Relaxed surfaces of Se7Nb8Ta8In (P4mm)

Miller indices refer to the conventional cell with roughly a = 6.8 Å, c = 9.9 Å. A slab's termination, or an adsorbate's site, needn't be the most stable one. Unless it was free, the lattice is the bulk crystal's, which may come from another functional.

A (001) slab (1 In, 8 Nb, 7 Se and 8 Ta atoms), relaxed in r2SCAN+rVV10 with the first 12 atoms held:
24
Lattice="6.7628 0 0 0 6.7628 0 0 0 22.5079" pbc="T T F"
In 0 0 6.208
Se 3.381 3.381 6.564
Se 3.381 0 6.685
Se 0 3.381 6.685
Nb 1.707 1.707 7.803
Nb 5.055 1.707 7.803
Nb 1.707 5.055 7.803
Nb 5.055 5.055 7.803
Ta 0 0 9.431
Ta 3.381 3.381 9.416
Ta 3.381 0 9.461
Ta 0 3.381 9.461
Ta 1.689 1.689 10.988
Ta 5.074 1.689 10.988
Ta 1.689 5.074 10.988
Ta 5.074 5.074 10.988
Nb 0 0 12.631
Nb 3.381 0 12.631
Nb 0 3.381 12.631
Nb 3.381 3.381 12.633
Se 1.696 1.696 13.819
Se 5.067 1.696 13.819
Se 1.696 5.067 13.819
Se 5.067 5.067 13.819

A (001) slab with H added as an adsorbate (1 H, 1 In, 8 Nb, 7 Se and 8 Ta atoms), relaxed in r2SCAN+rVV10 with the first 12 atoms held:
25
Lattice="6.7628 0 0 0 6.7628 0 0 0 22.5079" pbc="T T F"
Se 1.696 1.696 6.19
Se 5.067 1.696 6.19
Se 1.696 5.067 6.19
Se 5.067 5.067 6.19
Nb 0 0 7.375
Nb 3.381 0 7.379
Nb 0 3.381 7.379
Nb 3.381 3.381 7.379
Ta 1.688 1.688 9.022
Ta 5.074 1.688 9.022
Ta 1.688 5.074 9.022
Ta 5.074 5.074 9.022
Ta 3.381 0 10.546
Ta 0 3.381 10.546
Ta 0 0 10.599
Ta 3.381 3.381 10.569
Nb 1.727 1.727 12.185
Nb 5.036 1.727 12.186
Nb 1.727 5.036 12.186
Nb 5.036 5.036 12.184
Se 3.381 0 13.331
Se 0 3.381 13.331
Se 3.382 3.382 13.437
In 0 0 13.749
H 0.001 0.001 15.466

A (001) slab with H added as an adsorbate (1 H, 1 In, 8 Nb, 7 Se and 8 Ta atoms), relaxed in r2SCAN+rVV10 with the first 12 atoms held:
25
Lattice="6.7628 0 0 0 6.7628 0 0 0 22.5079" pbc="T T F"
Se 1.696 1.696 6.19
Se 5.067 1.696 6.19
Se 1.696 5.067 6.19
Se 5.067 5.067 6.19
Nb 0 0 7.375
Nb 3.381 0 7.379
Nb 0 3.381 7.379
Nb 3.381 3.381 7.379
Ta 1.688 1.688 9.022
Ta 5.074 1.688 9.022
Ta 1.688 5.074 9.022
Ta 5.074 5.074 9.022
Ta 0 3.403 10.549
Ta 3.381 0.01 10.553
Ta 3.381 3.39 10.602
Ta 0 6.747 10.555
Nb 1.703 1.733 12.235
Nb 5.06 1.733 12.235
Nb 1.721 5.076 12.2
Nb 5.042 5.076 12.2
H 0 0.843 12.255
Se 3.381 0.016 13.334
Se 0 3.443 13.336
Se 3.381 3.398 13.449
In 0 6.685 14.136

A (001) slab (1 In, 8 Nb, 7 Se and 8 Ta atoms), relaxed in r2SCAN+rVV10 with the first 12 atoms held:
24
Lattice="6.7628 0 0 0 6.7628 0 0 0 22.5079" pbc="T T F"
Se 1.696 1.696 6.19
Se 5.067 1.696 6.19
Se 1.696 5.067 6.19
Se 5.067 5.067 6.19
Nb 0 0 7.375
Nb 3.381 0 7.379
Nb 0 3.381 7.379
Nb 3.381 3.381 7.379
Ta 1.688 1.688 9.022
Ta 5.074 1.688 9.022
Ta 1.688 5.074 9.022
Ta 5.074 5.074 9.022
Ta 3.381 0 10.548
Ta 0 3.381 10.548
Ta 0 0 10.587
Ta 3.381 3.381 10.597
Nb 1.709 1.709 12.208
Nb 5.054 1.708 12.208
Nb 1.708 5.054 12.207
Nb 5.054 5.054 12.208
Se 3.381 0 13.326
Se 0 3.381 13.326
Se 3.381 3.381 13.451
In 0.001 0 13.801
